Relaxed structures: CrSCl

Biaxial strain was applied to CrSCl in the (001) plane. Positive strain is tensile. Indices refer to the conventional cell of the ordered crystal (Pmmn). The atoms and the rest of the lattice relaxed, so that the only stress is the imposed one.

CrSCl (Pmmn), spin-polarized, relaxed in rev-vdW-DF2 (VASP):
{"group": "Pmmn", "origin": 2, "cell": {"a": 3.427, "b": 4.728, "c": 7.32}, "sites": [["Cl", "2b", 0.25, 0.75, 0.3621], ["Cr", "2a", 0.25, 0.25, 0.8596], ["S", "2b", 0.25, 0.75, 0.9167]]}

CrSCl (Pmmn), spin-polarized, relaxed in r2SCAN+rVV10 (VASP):
{"group": "Pmmn", "origin": 2, "cell": {"a": 3.432, "b": 4.763, "c": 7.28}, "sites": [["Cl", "2b", 0.25, 0.75, 0.3627], ["Cr", "2a", 0.25, 0.25, 0.8598], ["S", "2b", 0.25, 0.75, 0.9139]]}

CrSCl (Pmmn), -1% biaxial strain in the (001) plane, spin-polarized, relaxed in rev-vdW-DF2 (VASP):
{"group": "Pmmn", "origin": 2, "cell": {"a": 3.392, "b": 4.681, "c": 7.409}, "sites": [["Cl", "2b", 0.25, 0.75, 0.361], ["Cr", "2a", 0.25, 0.25, 0.8595], ["S", "2b", 0.25, 0.75, 0.9179]]}

CrSCl (Pmmn), -0.5% biaxial strain in the (001) plane, spin-polarized, relaxed in rev-vdW-DF2 (VASP):
{"group": "Pmmn", "origin": 2, "cell": {"a": 3.41, "b": 4.705, "c": 7.36}, "sites": [["Cl", "2b", 0.25, 0.75, 0.3618], ["Cr", "2a", 0.25, 0.25, 0.8595], ["S", "2b", 0.25, 0.75, 0.9172]]}

CrSCl (Pmmn), +0.5% biaxial strain in the (001) plane, spin-polarized, relaxed in rev-vdW-DF2 (VASP):
{"group": "Pmmn", "origin": 2, "cell": {"a": 3.444, "b": 4.752, "c": 7.283}, "sites": [["Cl", "2b", 0.25, 0.75, 0.3624], ["Cr", "2a", 0.25, 0.25, 0.8597], ["S", "2b", 0.25, 0.75, 0.9163]]}

CrSCl (Pmmn), +1% biaxial strain in the (001) plane, spin-polarized, relaxed in rev-vdW-DF2 (VASP):
{"group": "Pmmn", "origin": 2, "cell": {"a": 3.461, "b": 4.775, "c": 7.237}, "sites": [["Cl", "2b", 0.25, 0.75, 0.3631], ["Cr", "2a", 0.25, 0.25, 0.8597], ["S", "2b", 0.25, 0.75, 0.9157]]}

CrSCl (Pmmn), +1% biaxial strain in the (001) plane, spin-polarized, relaxed in r2SCAN+rVV10 (VASP):
{"group": "Pmmn", "origin": 2, "cell": {"a": 3.467, "b": 4.811, "c": 7.212}, "sites": [["Cl", "2b", 0.25, 0.75, 0.3629], ["Cr", "2a", 0.25, 0.25, 0.8604], ["S", "2b", 0.25, 0.75, 0.9128]]}

CrSCl (Pmmn), +1% biaxial strain in the (001) plane, other dimensions held, spin-polarized, relaxed in rev-vdW-DF2 (VASP):
{"group": "Pmmn", "origin": 2, "cell": {"a": 3.461, "b": 4.775, "c": 7.319}, "sites": [["Cl", "2b", 0.25, 0.75, 0.3599], ["Cr", "2a", 0.25, 0.25, 0.8608], ["S", "2b", 0.25, 0.75, 0.9169]]}
